Relaxed structures: Cmcm Sr3Sn2O7(100) on Pm-3m SrTiO3(110)

2 cells of Sr3Sn2O7(100) on 3 of SrTiO3(110), with [010] along [1-10]; the film is strained by +2.5% and −4.7% in the plane and +1.5% along its normal. The learned potential PET-MAD placed the film on the substrate, for up to three pairs of terminations. DFT then relaxed up to 6 Å on each side of the interface, with the rest of the substrate held and the rest of the film rigid, and the same atoms of each slab alone.

The interface (119 O, 16 Sn, 45 Sr and 21 Ti atoms), relaxed in r2SCAN+rVV10:
201
Lattice="0 5.5182 0 -11.7059 0 0 0 0 53.76" pbc="T T F"
O -9.752 4.438 7.296
O -5.85 4.438 7.296
O -1.948 4.438 7.296
O -11.704 2.602 8.201
O -7.802 2.602 8.201
O -3.9 2.602 8.201
Ti -9.754 3.034 8.324
Ti -5.852 3.034 8.324
Ti -1.95 3.034 8.324
Sr -11.704 0.075 8.378
Sr -7.802 0.075 8.378
Sr -3.901 0.075 8.378
O -9.754 1.203 9.614
O -5.852 1.203 9.614
O -1.95 1.203 9.614
O -9.755 3.964 9.874
O -5.854 3.964 9.874
O -1.952 3.964 9.874
Ti -9.753 0.065 11.102
Ti -5.851 0.065 11.102
Ti -1.949 0.065 11.102
Sr -11.705 2.793 11.148
Sr -7.803 2.793 11.148
Sr -3.901 2.793 11.148
O -7.804 5.502 11.109
O -3.902 5.502 11.109
O 0 5.502 11.109
O -9.755 1.38 12.494
O -5.853 1.38 12.494
O -1.951 1.38 12.494
O -9.755 4.139 12.494
O -5.853 4.139 12.494
O -1.951 4.139 12.494
Sr -7.804 0 13.874
Sr -3.902 0 13.874
Sr 0 0 13.874
Ti -9.755 2.759 13.874
O -7.804 2.759 13.874
Ti -5.853 2.759 13.874
O -3.902 2.759 13.874
Ti -1.951 2.759 13.874
O 0 2.759 13.874
O -9.755 1.38 15.253
O -5.853 1.38 15.253
O -1.951 1.38 15.253
O -9.755 4.139 15.253
O -5.853 4.139 15.253
O -1.951 4.139 15.253
Ti -9.755 0 16.633
O -7.804 0 16.633
Ti -5.853 0 16.633
O -3.902 0 16.633
Ti -1.951 0 16.633
O 0 0 16.633
Sr -7.804 2.759 16.633
Sr -3.902 2.759 16.633
Sr 0 2.759 16.633
O -9.755 1.38 18.013
O -5.853 1.38 18.013
O -1.951 1.38 18.013
O -9.755 4.139 18.013
O -5.853 4.139 18.013
O -1.951 4.139 18.013
Sr -7.804 0 19.392
Sr -3.902 0 19.392
Sr 0 0 19.392
Ti -9.755 2.759 19.392
O -7.804 2.759 19.392
Ti -5.853 2.759 19.392
O -3.902 2.759 19.392
Ti -1.951 2.759 19.392
O 0 2.759 19.392
O -9.709 4.124 20.737
O -1.982 4.13 20.748
O -5.858 4.193 20.726
O -9.762 1.388 20.824
O -5.85 1.445 20.849
O -1.966 1.371 20.776
Sr -7.896 2.769 22.045
Sr -3.791 2.756 22.042
O -11.674 5.441 22.049
O -7.815 0.022 22.116
Ti -5.877 0.04 22.1
Ti -9.777 0.055 22.21
Sr -0.024 2.74 22.204
O -3.939 5.483 22.191
Ti -1.855 5.485 22.204
O -9.707 3.919 23.442
O -6.08 4.006 23.408
O -1.806 1.304 23.544
O -1.877 4.094 23.506
O -5.928 1.149 23.732
O -9.763 1.206 23.672
O -3.977 2.629 24.507
Sr -3.84 5.435 24.637
Ti -5.87 2.861 24.746
Sr -7.79 0.034 24.845
Ti -9.776 3.014 25.027
Ti -2.193 2.665 25.082
O -7.802 2.54 25.285
O -11.588 2.611 25.329
Sr -0.33 5.5 25.346
O -9.712 4.547 25.985
O -5.515 3.953 26.143
O -2.239 4.049 26.242
O -2.416 1.332 26.289
Sr -7.061 2.858 27.814
Sr -3.781 5.299 27.808
O -6.721 0.37 27.902
Sr -0.554 2.722 27.859
O -0.281 0.162 27.959
O -9.537 2.43 28.028
Sr -9.547 5.482 28.186
O -5.249 3.802 29.494
O -2.405 4.268 29.534
O -8.142 4.234 29.847
O -11.169 3.825 29.926
Sn -6.511 5.501 29.86
Sn -0.673 5.457 29.911
O -4.71 1.058 30
O -1.942 1.583 30.023
Sn -9.485 2.677 30.021
Sn -3.603 2.738 30.047
O -7.832 1.472 30.339
O -10.744 1.105 30.42
O -6.388 5.189 31.943
Sr -3.517 0.017 32.018
Sr -6.511 2.708 31.988
Sr -0.519 2.657 31.963
O -3.682 3.045 32.002
O -9.43 3.05 32.042
O -0.918 5.164 31.965
Sr -9.267 5.504 32.001
O -10.888 1.342 33.747
O -5.035 1.342 33.747
O -7.962 1.345 33.752
O -2.109 1.345 33.752
Sn -9.426 2.728 34.036
Sn -3.573 2.728 34.036
Sn -6.5 5.477 34.036
Sn -0.647 5.477 34.036
O -10.891 4.101 34.266
O -7.963 4.104 34.275
O -5.038 4.101 34.266
O -2.111 4.104 34.275
Sr -6.498 2.714 35.897
Sr -0.645 2.714 35.897
Sr -9.428 5.49 35.897
Sr -3.575 5.49 35.897
O -6.496 0.211 36.088
O -0.643 0.211 36.088
O -9.429 2.476 36.089
O -3.576 2.476 36.089
O -6.496 2.969 38.309
O -0.643 2.969 38.309
O -9.428 5.235 38.309
O -3.575 5.235 38.309
Sr -9.427 2.731 38.502
Sr -3.574 2.731 38.502
Sr -6.5 5.474 38.501
Sr -0.647 5.474 38.501
O -10.891 1.342 40.129
O -7.963 1.344 40.127
O -5.038 1.342 40.129
O -2.11 1.344 40.127
Sn -6.499 2.718 40.362
Sn -0.646 2.718 40.362
Sn -9.426 5.487 40.362
Sn -3.573 5.487 40.362
O -7.962 4.104 40.644
O -2.109 4.104 40.644
O -10.887 4.101 40.652
O -5.035 4.101 40.652
O -9.516 0.274 42.408
O -3.663 0.274 42.408
O -6.597 2.414 42.409
O -0.744 2.414 42.409
Sr -9.303 2.761 42.391
Sr -3.45 2.761 42.391
Sr -6.378 5.446 42.391
Sr -0.525 5.446 42.391
O -10.653 3.819 44.197
O -4.8 3.819 44.197
O -7.727 4.383 44.199
O -1.874 4.383 44.199
Sn -9.476 5.487 44.449
Sn -3.623 5.487 44.449
Sn -6.549 2.717 44.451
Sn -0.696 2.717 44.451
O -11.219 1.048 44.637
O -5.366 1.048 44.637
O -8.291 1.635 44.64
O -2.439 1.635 44.64
Sr -9.718 2.755 46.322
Sr -3.865 2.755 46.322
Sr -6.795 5.451 46.323
Sr -0.943 5.451 46.323
O -6.434 2.953 46.48
O -0.581 2.953 46.48
O -9.362 5.249 46.478
O -3.509 5.249 46.478

The strained slab of Cmcm Sr3Sn2O7(100) alone (56 O, 16 Sn and 24 Sr atoms), relaxed in r2SCAN+rVV10:
96
Lattice="0 5.5182 0 -11.7059 0 0 0 0 32" pbc="T T F"
O -6.44 0.206 6.719
O -0.587 0.207 6.72
O -9.37 2.5 6.72
O -3.516 2.499 6.72
Sr -9.727 0.008 6.879
Sr -3.873 0.007 6.876
Sr -6.801 2.702 6.877
Sr -0.947 2.704 6.878
O -11.223 3.823 8.562
O -5.372 3.819 8.56
O -8.298 4.405 8.557
O -2.446 4.406 8.556
Sn -9.482 2.741 8.749
Sn -3.629 2.739 8.749
Sn -6.556 5.486 8.747
Sn -0.704 5.487 8.749
O -10.664 1.076 9.006
O -4.809 1.073 9.004
O -7.735 1.633 9
O -1.88 1.636 9
Sr -9.306 0.014 10.807
Sr -3.457 0.013 10.81
Sr -6.381 2.697 10.806
Sr -0.526 2.696 10.806
O -9.522 3.046 10.79
O -3.672 3.045 10.789
O -6.604 5.183 10.789
O -0.752 5.181 10.789
O -10.893 1.354 12.547
O -5.04 1.354 12.547
O -7.967 1.357 12.552
O -2.114 1.357 12.552
Sn -9.431 2.739 12.836
Sn -3.578 2.739 12.836
Sn -6.505 5.489 12.836
Sn -0.652 5.489 12.836
O -10.896 4.113 13.066
O -7.968 4.115 13.075
O -5.043 4.113 13.066
O -2.115 4.115 13.075
Sr -6.503 2.726 14.697
Sr -0.65 2.726 14.697
Sr -9.433 5.502 14.697
Sr -3.58 5.502 14.697
O -6.501 0.222 14.888
O -0.648 0.222 14.888
O -9.434 2.488 14.889
O -3.581 2.488 14.889
O -6.501 2.981 17.109
O -0.648 2.981 17.109
O -9.432 5.247 17.109
O -3.58 5.247 17.109
Sr -9.432 2.743 17.302
Sr -3.579 2.743 17.302
Sr -6.505 5.485 17.301
Sr -0.652 5.485 17.301
O -10.896 1.353 18.929
O -7.968 1.355 18.927
O -5.043 1.353 18.929
O -2.115 1.355 18.927
Sn -6.504 2.73 19.162
Sn -0.651 2.73 19.162
Sn -9.431 5.499 19.162
Sn -3.578 5.499 19.162
O -7.967 4.115 19.444
O -2.114 4.115 19.444
O -10.893 4.113 19.452
O -5.04 4.113 19.452
O -9.521 0.285 21.208
O -3.668 0.285 21.208
O -6.602 2.425 21.209
O -0.749 2.425 21.209
Sr -9.308 2.773 21.191
Sr -3.455 2.773 21.191
Sr -6.383 5.458 21.191
Sr -0.53 5.458 21.191
O -10.658 3.831 22.997
O -4.805 3.831 22.997
O -7.732 4.395 22.999
O -1.879 4.395 22.999
Sn -9.481 5.499 23.248
Sn -3.628 5.499 23.248
Sn -6.554 2.728 23.251
Sn -0.701 2.728 23.251
O -11.224 1.06 23.437
O -5.371 1.06 23.437
O -8.296 1.647 23.44
O -2.444 1.647 23.44
Sr -9.723 2.766 25.122
Sr -3.87 2.766 25.122
Sr -6.801 5.463 25.123
Sr -0.948 5.463 25.123
O -6.439 2.965 25.281
O -0.586 2.965 25.281
O -9.367 5.261 25.278
O -3.514 5.261 25.278
